Relaxed crystal structures

Ta3Sb4 (I4/mmm), relaxed in r2SCAN+rVV10:
{"group": "I4/mmm", "cell": {"a": 3.49, "c": 27.752}, "sites": [["Ta", "2a", 0, 0, 0], ["Ta", "4e", 0, 0, 0.4457], ["Sb", "4e", 0, 0, 0.1087], ["Sb", "4e", 0, 0, 0.2799]]}

Ta3Sb4 (C2/m), relaxed in r2SCAN+rVV10:
{"group": "I2/m", "cell": {"a": 7.147, "b": 3.539, "c": 12.444, "beta": 91.73}, "sites": [["Ta", "2a", 0, 0, 0], ["Ta", "4i", 0.9368, 0, 0.244], ["Sb", "4i", 0.3054, 0, 0.36], ["Sb", "4i", 0.3562, 0, 0.9093]]}

Ta3Sb4 (I-43d), relaxed in r2SCAN+rVV10:
{"group": "I-43d", "cell": {"a": 8.432}, "sites": [["Ta", "12a", 0.375, 0, 0.25], ["Sb", "16c", 0.0781, 0.0781, 0.0781]]}

Ti3Sb4 (I-43d), relaxed in r2SCAN+rVV10:
{"group": "I-43d", "cell": {"a": 8.404}, "sites": [["Ti", "12a", 0.375, 0, 0.25], ["Sb", "16c", 0.0754, 0.0754, 0.0754]]}

Ti3Sb4 (C2/m), relaxed in r2SCAN+rVV10:
{"group": "I2/m", "cell": {"a": 6.767, "b": 3.813, "c": 12.837, "beta": 88.54}, "sites": [["Ti", "2a", 0, 0, 0], ["Ti", "4i", 0.9967, 0, 0.2458], ["Sb", "4i", 0.309, 0, 0.3832], ["Sb", "4i", 0.3374, 0, 0.8777]]}

Ta3Sb4 (C2/m), relaxed in r2SCAN+rVV10:
{"group": "C2/m", "cell": {"a": 14.51, "b": 3.644, "c": 17.502, "beta": 87.23}, "sites": [["Ta", "2a", 0, 0, 0], ["Ta", "4i", 0.6634, 0, 0.9789], ["Ta", "4i", 0.5221, 0, 0.1151], ["Ta", "4i", 0.8821, 0, 0.3193], ["Ta", "4i", 0.6777, 0, 0.3905], ["Sb", "4i", 0.1689, 0, 0.107], ["Sb", "4i", 0.8732, 0, 0.1439], ["Sb", "4i", 0.2405, 0, 0.2745], ["Sb", "4i", 0.3198, 0, 0.4416], ["Sb", "4i", 0.5309, 0, 0.2762], ["Sb", "4i", 0.0309, 0, 0.4222]]}

Ta3Sb4 (C2/m), relaxed in r2SCAN+rVV10:
{"group": "C2/m", "cell": {"a": 14.636, "b": 3.616, "c": 18.9, "beta": 112.11}, "sites": [["Ta", "2a", 0, 0, 0], ["Ta", "4i", 0.651, 0, 0.9776], ["Ta", "4i", 0.585, 0, 0.112], ["Ta", "4i", 0.0425, 0, 0.3217], ["Ta", "4i", 0.2739, 0, 0.3894], ["Sb", "4i", 0.2289, 0, 0.1072], ["Sb", "4i", 0.9539, 0, 0.1456], ["Sb", "4i", 0.6632, 0, 0.2719], ["Sb", "4i", 0.6576, 0, 0.4431], ["Sb", "4i", 0.378, 0, 0.2805], ["Sb", "4i", 0.9346, 0, 0.4213]]}

Ta3Sb4 (C2/m), relaxed in r2SCAN+rVV10:
{"group": "C2/m", "cell": {"a": 14.225, "b": 3.617, "c": 17.912, "beta": 75.3}, "sites": [["Ta", "2a", 0, 0, 0], ["Ta", "4i", 0.6654, 0, 0.9887], ["Ta", "4i", 0.4664, 0, 0.1628], ["Ta", "4i", 0.6372, 0, 0.2424], ["Ta", "4i", 0.9114, 0, 0.4657], ["Sb", "4i", 0.1292, 0, 0.1156], ["Sb", "4i", 0.8273, 0, 0.132], ["Sb", "4i", 0.9766, 0, 0.2921], ["Sb", "4i", 0.2738, 0, 0.2759], ["Sb", "4i", 0.572, 0, 0.4108], ["Sb", "4i", 0.2784, 0, 0.4296]]}

Ta3Sb4 (C2/m), relaxed in r2SCAN+rVV10:
{"group": "C2/m", "cell": {"a": 14.553, "b": 3.613, "c": 52.49, "beta": 94.93}, "sites": [["Ta", "2a", 0, 0, 0], ["Ta", "4i", 0.6558, 0, 0.992], ["Ta", "4i", 0.5428, 0, 0.0431], ["Ta", "4i", 0.5347, 0, 0.1364], ["Ta", "4i", 0.195, 0, 0.1321], ["Ta", "4i", 0.8781, 0, 0.1469], ["Ta", "4i", 0.081, 0, 0.175], ["Ta", "4i", 0.9951, 0, 0.0949], ["Ta", "4i", 0.6663, 0, 0.2684], ["Ta", "4i", 0.46, 0, 0.2455], ["Ta", "4i", 0.2406, 0, 0.3651], ["Ta", "4i", 0.034, 0, 0.3432], ["Ta", "4i", 0.8158, 0, 0.4624], ["Ta", "4i", 0.609, 0, 0.4404], ["Sb", "4i", 0.1835, 0, 0.0336], ["Sb", "4i", 0.8935, 0, 0.0477], ["Sb", "4i", 0.7276, 0, 0.1757], ["Sb", "4i", 0.3528, 0, 0.1048], ["Sb", "4i", 0.4383, 0, 0.1871], ["Sb", "4i", 0.6447, 0, 0.0909], ["Sb", "4i", 0.1003, 0, 0.2288], ["Sb", "4i", 0.0292, 0, 0.2864], ["Sb", "4i", 0.3148, 0, 0.2788], ["Sb", "4i", 0.811, 0, 0.2315], ["Sb", "4i", 0.6702, 0, 0.3248], ["Sb", "4i", 0.6045, 0, 0.3835], ["Sb", "4i", 0.8882, 0, 0.3771], ["Sb", "4i", 0.3861, 0, 0.3304], ["Sb", "4i", 0.2452, 0, 0.422], ["Sb", "4i", 0.1796, 0, 0.4807], ["Sb", "4i", 0.4635, 0, 0.4746], ["Sb", "4i", 0.9613, 0, 0.428]]}

Ta3Sb4 (P63/m), relaxed in r2SCAN+rVV10:
{"group": "P6_3/m", "cell": {"a": 10.819, "c": 3.533}, "sites": [["Ta", "6h", 0.4869, 0.1177, 0.25], ["Sb", "2c", "1/3", "2/3", 0.25], ["Sb", "6h", 0.3472, 0.279, 0.25]]}

Ta3Sb4 (C2/m), relaxed in r2SCAN+rVV10:
{"group": "C2/m", "cell": {"a": 14.571, "b": 3.633, "c": 28.911, "beta": 99.25}, "sites": [["Ta", "2a", 0, 0, 0], ["Ta", "4i", 0.6134, 0, 0.9546], ["Ta", "4i", 0.5838, 0, 0.0741], ["Ta", "4i", 0.7839, 0, 0.108], ["Ta", "4i", 0.2039, 0, 0.254], ["Ta", "4i", 0.9925, 0, 0.2142], ["Ta", "4i", 0.8055, 0, 0.4311], ["Ta", "4i", 0.5929, 0, 0.391], ["Sb", "4i", 0.1965, 0, 0.0362], ["Sb", "4i", 0.974, 0, 0.1142], ["Sb", "4i", 0.6314, 0, 0.1797], ["Sb", "4i", 0.5731, 0, 0.2873], ["Sb", "4i", 0.8541, 0, 0.2743], ["Sb", "4i", 0.3349, 0, 0.1855], ["Sb", "4i", 0.2242, 0, 0.3576], ["Sb", "4i", 0.1746, 0, 0.4647], ["Sb", "4i", 0.4563, 0, 0.4534], ["Sb", "4i", 0.9419, 0, 0.3679]]}

Mg2Ta13Sb20 (C2/m), no spin, relaxed in r2SCAN+rVV10:
{"group": "C2/m", "cell": {"a": 14.69, "b": 3.665, "c": 28.997, "beta": 99.76}, "sites": [["Ta", "2a", 0, 0, 0], ["Ta", "4i", 0.6134, 0, 0.9654], ["Ta", "4i", 0.5738, 0, 0.0736], ["Mg", "4i", 0.7707, 0, 0.1155], ["Ta", "4i", 0.2, 0, 0.2544], ["Ta", "4i", 0.9892, 0, 0.2153], ["Ta", "4i", 0.8043, 0, 0.4314], ["Ta", "4i", 0.5917, 0, 0.3917], ["Sb", "4i", 0.1952, 0, 0.0406], ["Sb", "4i", 0.9606, 0, 0.111], ["Sb", "4i", 0.6192, 0, 0.1805], ["Sb", "4i", 0.571, 0, 0.2884], ["Sb", "4i", 0.8506, 0, 0.2751], ["Sb", "4i", 0.338, 0, 0.1891], ["Sb", "4i", 0.2215, 0, 0.3581], ["Sb", "4i", 0.1746, 0, 0.4649], ["Sb", "4i", 0.455, 0, 0.4534], ["Sb", "4i", 0.9408, 0, 0.3687]]}

Ti3Sb4 (C2/m), no spin, relaxed in r2SCAN+rVV10:
{"group": "C2/m", "cell": {"a": 14.524, "b": 3.752, "c": 50.882, "beta": 89.99}, "sites": [["Ti", "2a", 0, 0, 0], ["Ti", "4i", 0.6535, 0, 0.9901], ["Ti", "4i", 0.5349, 0, 0.0434], ["Ti", "4i", 0.5001, 0, 0.1415], ["Ti", "4i", 0.1529, 0, 0.1324], ["Ti", "4i", 0.8444, 0, 0.1521], ["Ti", "4i", 0.031, 0, 0.1852], ["Ti", "4i", 0.965, 0, 0.0983], ["Ti", "4i", 0.6442, 0, 0.2751], ["Ti", "4i", 0.4467, 0, 0.2447], ["Ti", "4i", 0.2289, 0, 0.3697], ["Ti", "4i", 0.0292, 0, 0.341], ["Ti", "4i", 0.8101, 0, 0.4658], ["Ti", "4i", 0.6094, 0, 0.4377], ["Sb", "4i", 0.1702, 0, 0.0306], ["Sb", "4i", 0.8923, 0, 0.0483], ["Sb", "4i", 0.6673, 0, 0.1732], ["Sb", "4i", 0.3293, 0, 0.1115], ["Sb", "4i", 0.3926, 0, 0.1897], ["Sb", "4i", 0.6076, 0, 0.0936], ["Sb", "4i", 0.099, 0, 0.2342], ["Sb", "4i", -0.0029, 0, 0.2851], ["Sb", "4i", 0.2916, 0, 0.2808], ["Sb", "4i", 0.7966, 0, 0.2355], ["Sb", "4i", 0.6784, 0, 0.3296], ["Sb", "4i", 0.5816, 0, 0.3814], ["Sb", "4i", 0.8744, 0, 0.3781], ["Sb", "4i", 0.3827, 0, 0.3325], ["Sb", "4i", 0.2575, 0, 0.4257], ["Sb", "4i", 0.1626, 0, 0.4778], ["Sb", "4i", 0.4549, 0, 0.4747], ["Sb", "4i", 0.9644, 0, 0.4289]]}

Ta3Sb4 (C2/m), relaxed in r2SCAN+rVV10:
{"group": "C2/m", "cell": {"a": 10.215, "b": 3.654, "c": 32.264, "beta": 96.12}, "sites": [["Ta", "4i", 0.0492, 0, 0.0535], ["Ta", "4i", 0.0801, 0, 0.3455], ["Ta", "4i", 0.2553, 0, 0.4304], ["Ta", "4i", 0.3641, 0, 0.0139], ["Ta", "4i", 0.4103, 0, 0.7938], ["Ta", "4i", 0.4175, 0, 0.1196], ["Sb", "4i", 0.1268, 0, 0.811], ["Sb", "4i", 0.1363, 0, 0.5077], ["Sb", "4i", 0.1387, 0, 0.1421], ["Sb", "4i", 0.1997, 0, 0.6368], ["Sb", "4i", 0.1985, 0, 0.2683], ["Sb", "4i", 0.2325, 0, 0.9311], ["Sb", "4i", 0.4648, 0, 0.5872], ["Sb", "4i", 0.4716, 0, 0.2837]]}
